Relaxed structures from a DFT study of interstitial Tc in Si (Fd-3m)

They can include metastable forms and reference structures, such as a clean host or a free molecule. Learned potentials proposed many of the starting structures, and made any amorphous part.

A periodic cell (Si256Tc, charge +1), relaxed in HSE06:
257
Lattice="-10.8781 10.8781 10.8781 10.8781 -10.8781 10.8781 10.8781 10.8781 -10.8781" pbc="T T T"
Si 9.507 6.808 -6.788
Si 6.807 9.507 -6.788
Si 8.146 8.147 -5.427
Si 9.516 4.079 -4.081
Si 6.789 6.789 -4.07
Si 12.229 6.787 -4.068
Si 4.079 9.517 -4.081
Si 9.507 9.507 -4.088
Si 6.786 12.229 -4.067
Si 10.877 2.72 -2.72
Si 8.159 5.437 -2.717
Si 13.6 5.433 -2.714
Si 5.436 8.16 -2.717
Si 10.876 8.162 -2.72
Si 2.719 10.878 -2.72
Si 8.161 10.877 -2.72
Si 5.432 13.6 -2.714
Si 9.517 1.36 -1.36
Si 14.957 1.361 -1.359
Si 6.8 4.077 -1.358
Si 12.236 4.077 -1.357
Si 4.077 6.8 -1.358
Si 9.516 6.8 -1.36
Si 1.359 9.518 -1.36
Si 6.799 9.517 -1.36
Si 4.076 12.236 -1.357
Si 1.361 14.957 -1.359
Si 5.438 -0.001 0.003
Si 10.878 0 -0.001
Si 16.317 0.001 0.003
Si 8.158 2.718 0.001
Si 13.596 2.718 0.001
Si 2.754 2.755 -0.035
Si -0.002 5.439 0.003
Si 5.444 5.445 -0.003
Si 10.877 5.44 -0.001
Si 2.718 8.158 0.001
Si 8.159 8.16 0.001
Si -0.001 10.878 -0.001
Si 5.439 10.878 -0.001
Si 2.718 13.597 0.001
Si 0.001 16.318 0.003
Si 1.407 1.407 1.312
Si 17.685 1.371 1.348
Si 1.37 17.686 1.348
Si 9.519 -1.359 1.36
Si 14.957 -1.358 1.362
Si 6.798 1.358 1.362
Si 12.236 1.359 1.36
Si 4.091 4.091 1.368
Si 9.517 4.08 1.36
Si 14.957 4.078 1.358
Si 1.357 6.799 1.362
Si 6.801 6.801 1.361
Si 12.237 6.799 1.359
Si -1.36 9.519 1.36
Si 4.079 9.518 1.36
Si 9.518 9.519 1.361
Si 1.359 12.237 1.36
Si 6.798 12.238 1.359
Si -1.358 14.957 1.362
Si 4.078 14.958 1.358
Si 5.438 -2.716 2.718
Si 10.878 -2.72 2.719
Si 16.317 -2.716 2.721
Tc 0 0 2.719
Si 2.731 0 2.719
Si 8.16 0 2.719
Si 13.595 0 2.719
Si 19.024 0 2.719
Si -0.001 2.732 2.72
Si 5.438 2.716 2.721
Si 10.878 2.72 2.719
Si 16.317 2.716 2.718
Si -2.717 5.439 2.718
Si 2.716 5.439 2.721
Si 8.158 5.438 2.72
Si 13.598 5.439 2.719
Si -0.001 8.161 2.719
Si 5.438 8.158 2.72
Si 10.878 8.158 2.719
Si -2.721 10.878 2.719
Si 2.72 10.878 2.719
Si 8.157 10.878 2.719
Si -0.001 13.596 2.719
Si 5.438 13.598 2.719
Si -2.717 16.318 2.721
Si 2.716 16.318 2.718
Si 0 19.025 2.719
Si 9.517 -4.079 4.079
Si 14.957 -4.078 4.081
Si 1.407 -1.407 4.127
Si 6.798 -1.358 4.077
Si 12.236 -1.359 4.079
Si -1.408 1.407 4.127
Si 4.07 1.371 4.09
Si 9.519 1.359 4.079
Si 14.957 1.358 4.077
Si 1.37 4.071 4.09
Si 6.798 4.078 4.081
Si 12.238 4.08 4.079
Si -1.358 6.799 4.077
Si 4.078 6.799 4.081
Si 9.518 6.799 4.08
Si -4.08 9.518 4.079
Si 1.359 9.519 4.079
Si 6.798 9.519 4.08
Si -1.36 12.237 4.079
Si 4.079 12.239 4.079
Si -4.079 14.957 4.081
Si 1.357 14.957 4.077
Si 10.877 -5.44 5.439
Si 8.158 -2.718 5.438
Si 13.596 -2.718 5.438
Si 5.438 0.001 5.436
Si 10.878 0 5.44
Si 16.317 -0.001 5.436
Si 8.159 2.718 5.438
Si 13.597 2.718 5.438
Si 0.001 5.439 5.436
Si 5.441 5.442 5.438
Si 10.878 5.44 5.439
Si -2.719 8.158 5.438
Si 2.718 8.16 5.438
Si 8.159 8.16 5.439
Si -5.44 10.878 5.439
Si -0.001 10.878 5.44
Si 5.439 10.878 5.439
Si -2.719 13.597 5.438
Si 2.718 13.598 5.438
Si -0.002 16.318 5.436
Si 2.754 -2.755 5.475
Si -0.001 0 5.451
Si 2.731 2.732 5.451
Si -2.756 2.755 5.474
Si 9.516 -6.8 6.799
Si 6.8 -4.077 6.797
Si 12.236 -4.077 6.796
Si 4.091 -1.351 6.811
Si 9.517 -1.36 6.799
Si 1.37 1.371 6.79
Si 6.798 1.361 6.798
Si 12.238 1.36 6.799
Si -1.352 4.091 6.81
Si 4.088 4.089 6.808
Si 9.52 4.077 6.796
Si 14.956 4.077 6.797
Si -4.078 6.8 6.797
Si 1.361 6.799 6.798
Si 6.8 6.801 6.797
Si 12.239 6.8 6.799
Si -6.801 9.517 6.799
Si -1.36 9.518 6.799
Si 4.076 9.52 6.796
Si 9.52 9.52 6.799
Si -4.077 12.236 6.796
Si 1.359 12.239 6.799
Si 6.799 12.239 6.799
Si 4.077 14.956 6.797
Si 8.159 -5.437 8.156
Si 13.6 -5.433 8.153
Si 5.444 -2.722 8.165
Si 10.877 -2.72 8.159
Si 2.716 0.001 8.158
Si 8.158 0 8.158
Si 0.001 2.716 8.158
Si 5.441 2.718 8.161
Si 10.878 2.72 8.159
Si -2.723 5.445 8.164
Si 2.718 5.442 8.161
Si 8.156 5.433 8.153
Si 13.596 5.437 8.156
Si -5.437 8.16 8.156
Si 0 8.158 8.158
Si 5.433 8.156 8.153
Si 10.879 8.162 8.159
Si -2.72 10.878 8.159
Si 2.719 10.878 8.159
Si 8.161 10.879 8.159
Si -5.434 13.6 8.153
Si 5.436 13.597 8.156
Si 9.507 -9.507 9.527
Si 6.789 -6.789 9.509
Si 12.229 -6.787 9.506
Si 4.077 -4.077 9.52
Si 9.516 -4.079 9.519
Si 1.357 -1.358 9.518
Si 6.801 -1.358 9.521
Si -1.358 1.358 9.518
Si 4.078 1.361 9.518
Si 9.518 1.36 9.518
Si -4.078 4.077 9.52
Si 1.361 4.078 9.518
Si 6.8 4.078 9.52
Si -6.79 6.789 9.509
Si -1.359 6.801 9.521
Si 4.077 6.801 9.52
Si 9.526 6.787 9.506
Si -9.508 9.507 9.527
Si -4.08 9.517 9.519
Si 1.36 9.519 9.518
Si 6.787 9.527 9.507
Si -6.788 12.229 9.506
Si 8.123 8.123 10.843
Si 8.146 -8.147 10.866
Si 5.436 -5.437 10.879
Si 2.718 -2.718 10.878
Si 8.159 -2.719 10.879
Si -0.001 0 10.88
Si 5.438 0 10.878
Si -2.719 2.718 10.878
Si 2.718 2.718 10.879
Si 8.159 2.72 10.879
Si -5.437 5.437 10.879
Si 0 5.438 10.878
Si 5.432 5.433 10.876
Si -8.147 8.147 10.866
Si -2.719 8.16 10.879
Si 2.719 8.16 10.879
Si 9.507 -6.807 12.227
Si 6.799 -4.079 12.236
Si 4.079 -1.36 12.237
Si 1.359 1.359 12.239
Si 6.798 1.36 12.238
Si -1.36 4.08 12.237
Si 4.076 4.077 12.24
Si -4.08 6.8 12.236
Si 1.36 6.799 12.238
Si 6.786 6.787 12.246
Si -6.808 9.507 12.226
Si 9.47 9.471 12.19
Si 5.439 -2.72 13.597
Si 2.72 0 13.598
Si -0.001 2.72 13.598
Si 5.439 2.72 13.598
Si -2.721 5.44 13.597
Si 2.719 5.44 13.598
Si 6.786 -6.787 14.949
Si -6.788 6.787 14.949
Si 4.076 -4.077 14.956
Si 1.359 -1.359 14.956
Si -1.36 1.359 14.956
Si 4.079 1.36 14.958
Si -4.077 4.077 14.956
Si 1.359 4.08 14.958
Si 5.433 -5.433 16.32
Si 2.718 -2.718 16.316
Si -0.001 0 16.315
Si -2.719 2.718 16.316
Si 2.718 2.718 16.317
Si -5.434 5.433 16.32
Si 5.436 5.437 16.316
Si 1.357 1.358 17.677
Si 4.077 4.077 17.676
Si 2.716 -0.001 19.037
Si -0.002 2.716 19.037
Si -0.001 0 21.744

A periodic cell (Si256Tc, net moment 1 μB), relaxed in HSE06:
257
Lattice="-10.8781 10.8781 10.8781 10.8781 -10.8781 10.8781 10.8781 10.8781 -10.8781" pbc="T T T"
Si 9.514 6.807 -6.8
Si 6.807 9.514 -6.8
Si 10.875 5.442 -5.444
Si 8.148 8.148 -5.442
Si 14.956 4.078 -4.079
Si 6.793 6.794 -4.078
Si 12.233 6.788 -4.071
Si 9.51 9.51 -4.102
Si 6.787 12.233 -4.071
Si 4.077 14.957 -4.079
Si 10.877 2.72 -2.72
Si 16.316 2.719 -2.719
Si 8.159 5.438 -2.72
Si 13.598 5.434 -2.713
Si 5.438 8.159 -2.72
Si 10.874 8.163 -2.728
Si 2.72 10.877 -2.721
Si 8.163 10.875 -2.728
Si 5.433 13.598 -2.713
Si 2.718 16.316 -2.719
Si 9.518 1.36 -1.36
Si 14.958 1.36 -1.357
Si 6.8 4.079 -1.36
Si 12.237 4.076 -1.357
Si 4.078 6.8 -1.36
Si 9.518 6.801 -1.364
Si 1.359 9.518 -1.36
Si 6.801 9.518 -1.364
Si 4.076 12.237 -1.357
Si 1.359 14.958 -1.357
Si -0.001 0 0.001
Si 5.435 -0.003 0.005
Si 10.878 0 0
Si 16.32 0.003 0.005
Si 2.749 2.749 -0.03
Si 8.157 2.719 0.001
Si 13.597 2.718 0.002
Si -0.004 5.436 0.005
Si 5.444 5.444 -0.002
Si 10.877 5.441 -0.002
Si 2.718 8.158 0.001
Si 8.16 8.16 -0.002
Si -0.001 10.878 0
Si 5.44 10.877 -0.002
Si 2.718 13.597 0.002
Si 0.003 16.32 0.005
Si 1.41 1.41 1.318
Si 9.518 -1.359 1.361
Si 14.958 -1.359 1.36
Si 6.797 1.359 1.36
Si 12.237 1.359 1.361
Si 17.685 1.364 1.361
Si 4.089 4.09 1.366
Si 9.517 4.081 1.359
Si 14.956 4.08 1.361
Si 1.358 6.798 1.36
Si 6.802 6.802 1.36
Si 12.236 6.801 1.358
Si -1.36 9.519 1.361
Si 4.08 9.518 1.359
Si 9.519 9.519 1.358
Si 1.359 12.238 1.361
Si 6.8 12.237 1.358
Si -1.359 14.958 1.36
Si 4.079 14.956 1.361
Si 1.364 17.685 1.361
Si 5.439 -2.718 2.718
Si 10.878 -2.721 2.719
Si 16.316 -2.718 2.721
Tc -0.001 0 2.719
Si 2.724 0 2.719
Si 8.158 0 2.719
Si 13.597 0 2.719
Si 19.031 0 2.719
Si -0.001 2.725 2.719
Si 5.439 2.718 2.721
Si 10.878 2.721 2.719
Si 16.316 2.718 2.718
Si -2.719 5.44 2.718
Si 2.718 5.44 2.721
Si 8.159 5.441 2.72
Si 13.596 5.441 2.719
Si -0.001 8.159 2.719
Si 5.44 8.16 2.72
Si 10.878 8.16 2.719
Si -2.721 10.878 2.719
Si 2.72 10.878 2.719
Si 8.159 10.878 2.719
Si -0.001 13.598 2.719
Si 5.44 13.596 2.719
Si -2.719 16.316 2.721
Si 2.718 16.316 2.718
Si 0 19.032 2.72
Si 9.517 -4.081 4.08
Si 14.956 -4.08 4.078
Si 1.41 -1.41 4.121
Si 6.797 -1.359 4.079
Si 12.237 -1.359 4.078
Si -1.411 1.41 4.121
Si 4.071 1.364 4.078
Si 9.518 1.359 4.078
Si 14.958 1.359 4.079
Si 1.363 4.071 4.078
Si 6.8 4.08 4.078
Si 12.238 4.081 4.08
Si -1.359 6.798 4.079
Si 4.079 6.8 4.078
Si 9.519 6.801 4.081
Si -4.081 9.518 4.08
Si 1.359 9.519 4.078
Si 6.8 9.519 4.081
Si -1.36 12.238 4.078
Si 4.08 12.238 4.08
Si -4.08 14.956 4.078
Si 1.358 14.958 4.079
Si 10.877 -5.441 5.441
Si 8.157 -2.719 5.438
Si 13.597 -2.718 5.437
Si 0 0 5.438
Si 5.435 0.003 5.434
Si 10.878 0 5.439
Si 16.32 -0.003 5.434
Si 2.729 2.73 5.436
Si 8.158 2.718 5.437
Si 13.598 2.719 5.438
Si 0.003 5.436 5.434
Si 5.441 5.441 5.437
Si 10.878 5.441 5.441
Si -2.719 8.158 5.438
Si 2.718 8.159 5.437
Si 8.161 8.161 5.443
Si -5.441 10.877 5.441
Si -0.001 10.878 5.439
Si 5.44 10.879 5.441
Si -2.719 13.597 5.437
Si 2.718 13.598 5.438
Si 2.749 -2.749 5.469
Si -2.75 2.749 5.469
Si 9.518 -6.801 6.803
Si 6.8 -4.079 6.799
Si 12.236 -4.076 6.795
Si 4.09 -1.355 6.807
Si 9.518 -1.36 6.799
Si 14.958 -1.36 6.796
Si 1.367 1.368 6.776
Si 6.797 1.36 6.796
Si 12.238 1.36 6.799
Si -1.356 4.09 6.807
Si 4.084 4.084 6.801
Si 9.519 4.076 6.795
Si -4.079 6.8 6.799
Si 1.359 6.798 6.796
Si 6.799 6.8 6.797
Si 12.237 6.801 6.803
Si -6.802 9.518 6.803
Si -1.361 9.518 6.799
Si 4.076 9.519 6.795
Si 9.52 9.521 6.805
Si -4.077 12.237 6.795
Si 1.36 12.238 6.799
Si 6.801 12.238 6.803
Si -1.36 14.958 6.796
Si 10.874 -8.163 8.167
Si 8.159 -5.438 8.159
Si 13.598 -5.434 8.152
Si 5.444 -2.72 8.165
Si 10.877 -2.72 8.159
Si 2.715 0.003 8.15
Si 8.158 0.001 8.158
Si 0.003 2.715 8.15
Si 5.44 2.719 8.158
Si 10.878 2.72 8.159
Si -2.721 5.444 8.165
Si 2.718 5.44 8.158
Si 8.157 5.434 8.152
Si -5.439 8.159 8.159
Si 0 8.158 8.158
Si 5.433 8.158 8.152
Si 10.881 8.163 8.167
Si -8.164 10.875 8.167
Si -2.721 10.878 8.16
Si 2.72 10.879 8.16
Si 8.163 10.882 8.167
Si -5.434 13.598 8.152
Si 9.51 -9.51 9.541
Si 6.793 -6.794 9.516
Si 12.233 -6.788 9.51
Si 4.078 -4.078 9.52
Si 9.518 -4.08 9.521
Si 1.357 -1.357 9.512
Si 6.802 -1.359 9.522
Si -1.358 1.357 9.512
Si 4.076 1.36 9.514
Si 9.518 1.36 9.518
Si -4.079 4.078 9.52
Si 1.359 4.077 9.514
Si 6.799 4.078 9.518
Si -6.794 6.794 9.516
Si -1.359 6.802 9.522
Si 4.077 6.8 9.518
Si 9.522 6.788 9.51
Si -9.511 9.51 9.541
Si -4.081 9.519 9.521
Si 1.359 9.518 9.518
Si 6.787 9.523 9.51
Si -6.788 12.233 9.51
Si 8.128 8.129 10.848
Si 8.148 -8.148 10.881
Si 5.436 -5.437 10.88
Si 2.716 -2.717 10.874
Si 8.159 -2.719 10.88
Si -0.001 0 10.876
Si 5.437 0.001 10.876
Si -2.717 2.717 10.874
Si 2.717 2.718 10.876
Si 8.159 2.72 10.879
Si -5.437 5.437 10.88
Si 0 5.437 10.876
Si 5.434 5.434 10.876
Si -8.149 8.148 10.881
Si -2.72 8.16 10.88
Si 2.72 8.159 10.879
Si 9.514 -6.807 12.239
Si 6.798 -4.078 12.239
Si 4.077 -1.359 12.236
Si 1.358 1.359 12.237
Si 6.797 1.36 12.237
Si -1.359 4.077 12.236
Si 4.075 4.076 12.238
Si -4.079 6.798 12.239
Si 1.36 6.797 12.237
Si 6.788 6.788 12.244
Si -6.808 9.514 12.239
Si 9.467 9.468 12.196
Si 5.437 -2.718 13.597
Si 2.718 0 13.598
Si -0.001 2.718 13.598
Si 5.437 2.718 13.598
Si -2.719 5.437 13.597
Si 2.718 5.437 13.598
Si 6.788 -6.788 14.951
Si 4.075 -4.076 14.957
Si 1.358 -1.359 14.958
Si -1.359 1.359 14.958
Si 4.077 1.359 14.959
Si -4.076 4.076 14.957
Si 1.358 4.077 14.959
Si -6.789 6.788 14.951
Si 5.434 -5.434 16.319
Si 2.717 -2.718 16.319
Si -0.001 0 16.32
Si -2.718 2.718 16.319
Si 2.716 2.717 16.321
Si -5.435 5.434 16.319
Si 5.436 5.437 16.315
Si 1.357 1.357 17.683
Si 4.078 4.078 17.675

A periodic cell (Si256Tc, charge -1, net moment 2 μB), relaxed in HSE06:
257
Lattice="-10.8781 10.8781 10.8781 10.8781 -10.8781 10.8781 10.8781 10.8781 -10.8781" pbc="T T T"
Si 10.877 8.168 -8.159
Si 8.168 10.878 -8.159
Si 9.522 6.817 -6.803
Si 6.817 9.523 -6.803
Si 5.439 5.44 -5.44
Si 10.874 5.446 -5.443
Si 8.158 8.159 -5.439
Si 5.445 10.875 -5.443
Si 4.08 4.081 -4.081
Si 9.52 4.082 -4.082
Si 14.958 4.077 -4.078
Si 6.8 6.8 -4.081
Si 12.235 6.79 -4.071
Si 4.081 9.521 -4.082
Si 9.522 9.523 -4.098
Si 6.789 12.236 -4.071
Si 4.077 14.959 -4.078
Si 10.876 2.72 -2.719
Si 16.317 2.718 -2.718
Si 8.159 5.44 -2.72
Si 13.597 5.434 -2.714
Si 5.439 8.16 -2.72
Si 10.874 8.163 -2.727
Si 2.719 10.877 -2.72
Si 8.162 10.875 -2.727
Si 5.433 13.598 -2.714
Si 2.718 16.318 -2.719
Si 9.517 1.36 -1.359
Si 14.959 1.357 -1.357
Si 6.8 4.081 -1.361
Si 12.238 4.075 -1.355
Si 4.08 6.801 -1.361
Si 9.52 6.802 -1.362
Si 1.359 9.518 -1.359
Si 6.801 9.521 -1.362
Si 4.074 12.239 -1.355
Si 1.356 14.96 -1.357
Si -0.001 0 0.01
Si 5.431 -0.003 0.004
Si 10.877 0 0.001
Si 16.324 0.004 0.004
Si 2.744 2.745 -0.025
Si 8.155 2.718 0.002
Si 13.599 2.717 0.002
Si -0.004 5.432 0.004
Si 5.444 5.445 0
Si 10.876 5.439 -0.001
Si 2.717 8.156 0.002
Si 8.16 8.161 -0.002
Si -0.001 10.878 0.001
Si 5.438 10.877 -0.001
Si 2.716 13.599 0.002
Si 0.003 16.325 0.004
Si 1.409 1.41 1.31
Si 4.06 -1.355 1.364
Si 9.516 -1.358 1.361
Si 14.962 -1.359 1.36
Si 6.792 1.359 1.36
Si 12.239 1.358 1.361
Si 17.695 1.356 1.364
Si -1.356 4.061 1.364
Si 4.087 4.088 1.361
Si 9.517 4.079 1.36
Si 14.959 4.077 1.362
Si 1.358 6.793 1.36
Si 6.802 6.803 1.359
Si 12.237 6.799 1.359
Si -1.359 9.517 1.361
Si 4.078 9.518 1.36
Si 9.519 9.52 1.358
Si 1.357 12.239 1.361
Si 6.798 12.238 1.359
Si -1.36 14.963 1.36
Si 4.076 14.96 1.362
Si 1.355 17.696 1.364
Si 5.431 -2.715 2.716
Si 10.877 -2.719 2.72
Si 16.324 -2.715 2.723
Tc -0.001 0 2.72
Si 2.709 0 2.72
Si 8.154 0 2.72
Si 13.6 0 2.72
Si -0.001 2.71 2.72
Si 5.431 2.716 2.723
Si 10.877 2.719 2.72
Si 16.324 2.715 2.716
Si -2.716 5.432 2.716
Si 2.715 5.432 2.723
Si 8.157 5.439 2.721
Si 13.598 5.439 2.718
Si -0.001 8.155 2.72
Si 5.438 8.158 2.721
Si 10.877 8.159 2.72
Si -2.72 10.878 2.72
Si 2.718 10.878 2.72
Si 8.158 10.878 2.72
Si -0.001 13.601 2.72
Si 5.438 13.598 2.718
Si -2.716 16.324 2.723
Si 2.715 16.324 2.716
Si 9.517 -4.079 4.079
Si 14.959 -4.077 4.077
Si 1.409 -1.41 4.129
Si 6.792 -1.359 4.079
Si 12.239 -1.358 4.078
Si -1.411 1.41 4.129
Si 4.06 1.356 4.075
Si 9.516 1.358 4.078
Si 14.962 1.359 4.079
Si 1.355 4.061 4.075
Si 6.795 4.077 4.077
Si 12.238 4.079 4.079
Si -1.36 6.793 4.079
Si 4.076 6.796 4.077
Si 9.518 6.799 4.08
Si -4.08 9.518 4.079
Si 1.357 9.517 4.078
Si 6.798 9.519 4.08
Si -1.359 12.239 4.078
Si 4.078 12.239 4.079
Si -4.078 14.96 4.077
Si 1.358 14.963 4.079
Si 10.876 -5.439 5.44
Si 8.155 -2.718 5.438
Si 13.598 -2.717 5.437
Si -0.001 0 5.429
Si 5.431 0.004 5.435
Si 10.877 0 5.439
Si 2.719 2.72 5.439
Si 8.156 2.717 5.437
Si 13.6 2.718 5.438
Si 0.003 5.432 5.435
Si 5.437 5.438 5.438
Si 10.879 5.439 5.44
Si -2.719 8.156 5.438
Si 2.716 8.157 5.437
Si 8.159 8.16 5.442
Si -5.44 10.877 5.44
Si -0.001 10.878 5.439
Si 5.438 10.879 5.44
Si -2.718 13.599 5.437
Si 2.717 13.601 5.438
Si 2.744 -2.745 5.464
Si -2.745 2.745 5.464
Si 9.52 -6.801 6.802
Si 6.8 -4.08 6.8
Si 12.238 -4.075 6.795
Si 4.087 -1.358 6.807
Si 9.517 -1.36 6.799
Si 1.355 1.356 6.78
Si 6.795 1.357 6.796
Si 12.238 1.36 6.799
Si -1.359 4.088 6.807
Si 4.077 4.078 6.797
Si 9.517 4.075 6.795
Si -4.081 6.801 6.8
Si 1.356 6.796 6.796
Si 6.797 6.798 6.797
Si 12.235 6.801 6.802
Si -6.802 9.521 6.802
Si -1.361 9.518 6.799
Si 4.074 9.518 6.795
Si 9.518 9.519 6.805
Si -4.076 12.239 6.795
Si 1.359 12.239 6.799
Si 6.8 12.236 6.802
Si 10.874 -8.163 8.166
Si 8.159 -5.44 8.16
Si 13.597 -5.433 8.153
Si 5.444 -2.72 8.164
Si 10.876 -2.72 8.159
Si 2.715 0.004 8.151
Si 8.157 0.001 8.159
Si 0.003 2.716 8.152
Si 5.437 2.718 8.158
Si 10.879 2.72 8.159
Si -2.721 5.445 8.164
Si 2.718 5.438 8.158
Si 8.157 5.434 8.153
Si -5.441 8.16 8.16
Si 0 8.158 8.159
Si 5.433 8.158 8.153
Si 10.881 8.163 8.166
Si -8.164 10.875 8.166
Si -2.721 10.877 8.159
Si 2.719 10.88 8.159
Si 8.162 10.882 8.166
Si -5.434 13.598 8.153
Si 9.522 -9.523 9.537
Si 6.8 -6.8 9.52
Si 12.235 -6.79 9.51
Si 4.08 -4.081 9.52
Si 9.52 -4.082 9.521
Si 1.358 -1.359 9.513
Si 6.802 -1.36 9.523
Si -1.36 1.359 9.513
Si 4.076 1.357 9.516
Si 9.518 1.361 9.519
Si -4.081 4.081 9.52
Si 1.357 4.077 9.516
Si 6.797 4.077 9.517
Si -6.801 6.801 9.52
Si -1.361 6.803 9.523
Si 4.077 6.798 9.517
Si 9.519 6.79 9.51
Si -9.523 9.523 9.537
Si -4.083 9.521 9.521
Si 1.36 9.519 9.519
Si 6.789 9.52 9.51
Si -6.791 12.236 9.51
Si 8.158 -8.158 10.878
Si 5.439 -5.44 10.879
Si 2.717 -2.718 10.875
Si 8.16 -2.721 10.88
Si -0.001 0 10.875
Si 5.438 0.001 10.878
Si -2.719 2.718 10.875
Si 2.716 2.717 10.877
Si 8.159 2.723 10.88
Si -5.441 5.44 10.879
Si 0 5.439 10.878
Si 5.433 5.434 10.878
Si 8.133 8.134 10.853
Si -8.159 8.159 10.878
Si -2.722 8.161 10.88
Si 2.722 8.16 10.88
Si 6.801 -4.082 12.241
Si 4.078 -1.36 12.237
Si 1.357 1.358 12.237
Si 6.798 1.361 12.238
Si -1.361 4.079 12.237
Si 4.074 4.075 12.237
Si -4.083 6.801 12.24
Si 1.36 6.799 12.238
Si 6.789 6.79 12.24
Si 9.467 9.468 12.188
Si 5.438 -2.72 13.597
Si 2.718 0 13.598
Si -0.001 2.719 13.598
Si 5.438 2.72 13.599
Si -2.721 5.439 13.597
Si 2.719 5.439 13.599
Si 6.79 -6.79 14.956
Si 4.074 -4.075 14.958
Si 1.358 -1.358 14.959
Si -1.359 1.358 14.959
Si 4.078 1.36 14.959
Si -4.076 4.075 14.958
Si 1.359 4.079 14.958
Si -6.791 6.79 14.956
Si 5.433 -5.433 16.318
Si 2.716 -2.717 16.319
Si -0.001 0 16.321
Si -2.718 2.717 16.319
Si 2.717 2.718 16.32
Si -5.434 5.433 16.318
Si 1.358 1.359 17.683
